Relaxed structures from a DFT study of SiO adsorbed on Mo(110)

They can include metastable forms and reference structures, such as a clean host or a free molecule. Learned potentials proposed many of the starting structures, and made any amorphous part.

A slab (Mo64OSi), relaxed in rev-vdW-DF2 with the first 32 atoms held:
66
Lattice="10.9074 0 0 -3.6358 10.2836 0 0 0 22.5" pbc="T T F"
Mo 0 0 6
Mo 2.727 0 6
Mo 5.454 0 6
Mo 8.181 0 6
Mo -0.909 2.571 6
Mo 1.818 2.571 6
Mo 4.545 2.571 6
Mo 7.272 2.571 6
Mo -1.818 5.142 6
Mo 0.909 5.142 6
Mo 3.636 5.142 6
Mo 6.363 5.142 6
Mo -2.727 7.713 6
Mo 0 7.713 6
Mo 2.727 7.713 6
Mo 5.454 7.713 6
Mo 0.909 1.285 8.226
Mo 3.636 1.285 8.226
Mo 6.363 1.285 8.226
Mo 9.089 1.285 8.226
Mo 0 3.856 8.226
Mo 2.727 3.856 8.226
Mo 5.454 3.856 8.226
Mo 8.181 3.856 8.226
Mo -0.909 6.427 8.226
Mo 1.818 6.427 8.226
Mo 4.545 6.427 8.226
Mo 7.272 6.427 8.226
Mo -1.818 8.998 8.226
Mo 0.909 8.998 8.226
Mo 3.636 8.998 8.226
Mo 6.363 8.998 8.226
Mo 0.93 5.166 10.432
Mo 4.534 10.262 10.442
Mo 2.711 0.009 10.473
Mo 5.445 0.009 10.476
Mo 10.905 0.003 10.466
Mo 1.822 2.576 10.46
Mo 4.539 2.573 10.454
Mo 7.28 2.569 10.493
Mo 9.986 2.567 10.468
Mo 3.646 5.139 10.46
Mo 6.381 5.131 10.473
Mo -1.812 5.154 10.451
Mo -0.003 7.727 10.47
Mo 2.727 7.713 10.464
Mo 5.459 7.707 10.464
Mo 8.179 7.71 10.457
Mo 9.098 1.195 12.624
Mo 3.598 1.292 12.603
Mo 6.304 1.276 12.588
Mo 2.756 3.848 12.604
Mo 5.425 3.861 12.603
Mo 0.057 3.962 12.561
Mo 1.827 6.435 12.585
Mo 4.536 6.427 12.601
Mo 7.3 6.377 12.605
Mo -0.949 6.467 12.61
Mo -1.836 8.997 12.605
Mo 0.91 8.98 12.607
Mo 3.625 8.981 12.591
Mo 6.352 8.994 12.598
Mo 0.861 1.273 12.685
Mo 8.165 3.823 12.721
O 8.465 2.404 14.29
Si -0.731 2.648 14.508

A slab (Mo64OSi), relaxed in rev-vdW-DF2 with the first 32 atoms held:
66
Lattice="10.9074 0 0 -3.6358 10.2836 0 0 0 22.5" pbc="T T F"
Mo 0 0 6
Mo 2.727 0 6
Mo 5.454 0 6
Mo 8.181 0 6
Mo -0.909 2.571 6
Mo 1.818 2.571 6
Mo 4.545 2.571 6
Mo 7.272 2.571 6
Mo -1.818 5.142 6
Mo 0.909 5.142 6
Mo 3.636 5.142 6
Mo 6.363 5.142 6
Mo -2.727 7.713 6
Mo 0 7.713 6
Mo 2.727 7.713 6
Mo 5.454 7.713 6
Mo 0.909 1.285 8.226
Mo 3.636 1.285 8.226
Mo 6.363 1.285 8.226
Mo 9.089 1.285 8.226
Mo 0 3.856 8.226
Mo 2.727 3.856 8.226
Mo 5.454 3.856 8.226
Mo 8.181 3.856 8.226
Mo -0.909 6.427 8.226
Mo 1.818 6.427 8.226
Mo 4.545 6.427 8.226
Mo 7.272 6.427 8.226
Mo -1.818 8.998 8.226
Mo 0.909 8.998 8.226
Mo 3.636 8.998 8.226
Mo 6.363 8.998 8.226
Mo -0.896 2.559 10.447
Mo 4.53 2.567 10.45
Mo -1.809 5.165 10.444
Mo 8.18 0.001 10.475
Mo 10.898 0.003 10.473
Mo 1.818 2.568 10.452
Mo 7.269 2.577 10.466
Mo 0.913 5.139 10.459
Mo 3.638 5.137 10.464
Mo 6.365 5.149 10.487
Mo 0.001 7.718 10.466
Mo 2.731 7.713 10.458
Mo 5.456 7.714 10.473
Mo 8.167 7.72 10.468
Mo -0.919 10.281 10.472
Mo 1.812 10.273 10.453
Mo 0.883 1.292 12.6
Mo 3.602 1.306 12.597
Mo 6.328 1.267 12.619
Mo 8.314 3.85 12.557
Mo 0.02 3.855 12.594
Mo 2.77 3.851 12.608
Mo 1.812 6.438 12.605
Mo -0.907 6.45 12.579
Mo 4.466 6.484 12.603
Mo -1.826 8.977 12.61
Mo 0.915 9.005 12.591
Mo 3.639 9.005 12.615
Mo 6.358 8.967 12.607
Mo 9.085 1.318 12.669
Mo 5.413 3.889 12.674
Mo 7.218 6.388 12.676
O 6.942 4.494 14.066
Si 7.113 2.745 14.551

A slab (Mo64OSi), relaxed in rev-vdW-DF2 with the first 32 atoms held:
66
Lattice="10.9074 0 0 -3.6358 10.2836 0 0 0 22.5" pbc="T T F"
Mo 0 0 6
Mo 2.727 0 6
Mo 5.454 0 6
Mo 8.181 0 6
Mo -0.909 2.571 6
Mo 1.818 2.571 6
Mo 4.545 2.571 6
Mo 7.272 2.571 6
Mo -1.818 5.142 6
Mo 0.909 5.142 6
Mo 3.636 5.142 6
Mo 6.363 5.142 6
Mo -2.727 7.713 6
Mo 0 7.713 6
Mo 2.727 7.713 6
Mo 5.454 7.713 6
Mo 0.909 1.285 8.226
Mo 3.636 1.285 8.226
Mo 6.363 1.285 8.226
Mo 9.089 1.285 8.226
Mo 0 3.856 8.226
Mo 2.727 3.856 8.226
Mo 5.454 3.856 8.226
Mo 8.181 3.856 8.226
Mo -0.909 6.427 8.226
Mo 1.818 6.427 8.226
Mo 4.545 6.427 8.226
Mo 7.272 6.427 8.226
Mo -1.818 8.998 8.226
Mo 0.909 8.998 8.226
Mo 3.636 8.998 8.226
Mo 6.363 8.998 8.226
Mo 1.823 2.567 10.45
Mo 5.448 7.716 10.448
Mo 5.454 0 10.467
Mo 8.18 0.001 10.466
Mo 4.547 2.572 10.463
Mo 7.268 2.557 10.452
Mo 9.993 2.563 10.466
Mo 0.915 5.149 10.466
Mo 3.639 5.143 10.454
Mo 6.371 5.139 10.479
Mo 9.086 5.144 10.473
Mo -2.721 7.706 10.479
Mo 0.012 7.721 10.452
Mo 2.726 7.713 10.466
Mo -0.91 10.281 10.463
Mo 7.271 10.28 10.454
Mo 0.92 1.276 12.603
Mo 3.655 1.272 12.601
Mo 6.376 1.308 12.596
Mo 9.106 1.293 12.611
Mo 0.079 3.801 12.626
Mo 2.74 3.849 12.603
Mo 8.193 3.831 12.646
Mo 5.426 3.851 12.594
Mo -0.882 6.424 12.647
Mo 1.816 6.41 12.611
Mo 4.552 6.423 12.606
Mo 7.188 6.486 12.643
Mo -1.822 9.026 12.594
Mo 0.892 8.978 12.596
Mo 3.637 8.998 12.591
Mo 6.37 8.993 12.606
O 8.435 5.605 14.038
Si -1.147 4.666 14.709

A slab (Mo64OSi), relaxed in rev-vdW-DF2 with the first 32 atoms held:
66
Lattice="10.9074 0 0 -3.6358 10.2836 0 0 0 22.5" pbc="T T F"
Mo 0 0 6
Mo 2.727 0 6
Mo 5.454 0 6
Mo 8.181 0 6
Mo -0.909 2.571 6
Mo 1.818 2.571 6
Mo 4.545 2.571 6
Mo 7.272 2.571 6
Mo -1.818 5.142 6
Mo 0.909 5.142 6
Mo 3.636 5.142 6
Mo 6.363 5.142 6
Mo -2.727 7.713 6
Mo 0 7.713 6
Mo 2.727 7.713 6
Mo 5.454 7.713 6
Mo 0.909 1.285 8.226
Mo 3.636 1.285 8.226
Mo 6.363 1.285 8.226
Mo 9.089 1.285 8.226
Mo 0 3.856 8.226
Mo 2.727 3.856 8.226
Mo 5.454 3.856 8.226
Mo 8.181 3.856 8.226
Mo -0.909 6.427 8.226
Mo 1.818 6.427 8.226
Mo 4.545 6.427 8.226
Mo 7.272 6.427 8.226
Mo -1.818 8.998 8.226
Mo 0.909 8.998 8.226
Mo 3.636 8.998 8.226
Mo 6.363 8.998 8.226
Mo 0.011 0.021 10.442
Mo 3.615 5.117 10.432
Mo 1.817 2.57 10.463
Mo 4.548 2.557 10.469
Mo 7.273 2.574 10.457
Mo 9.993 2.577 10.463
Mo 0.899 5.144 10.461
Mo 6.357 5.13 10.452
Mo 9.071 5.153 10.472
Mo 0.005 7.711 10.454
Mo 2.723 7.707 10.46
Mo 5.466 7.717 10.468
Mo 8.171 7.714 10.493
Mo -0.901 10.275 10.475
Mo 1.834 10.274 10.473
Mo 4.548 10.28 10.466
Mo 0.919 1.303 12.591
Mo 3.635 1.303 12.606
Mo 6.38 1.287 12.604
Mo 9.1 1.289 12.598
Mo 2.718 3.848 12.585
Mo 5.493 3.816 12.611
Mo 0.009 3.856 12.6
Mo 8.152 3.906 12.604
Mo 4.485 6.317 12.558
Mo -0.884 6.425 12.602
Mo 1.787 6.436 12.604
Mo -1.758 9.01 12.587
Mo 0.949 8.991 12.602
Mo 6.355 9.088 12.627
Mo 7.288 6.461 12.723
Mo 3.684 9.011 12.686
O 6.973 7.876 14.294
Si 5.262 7.639 14.508
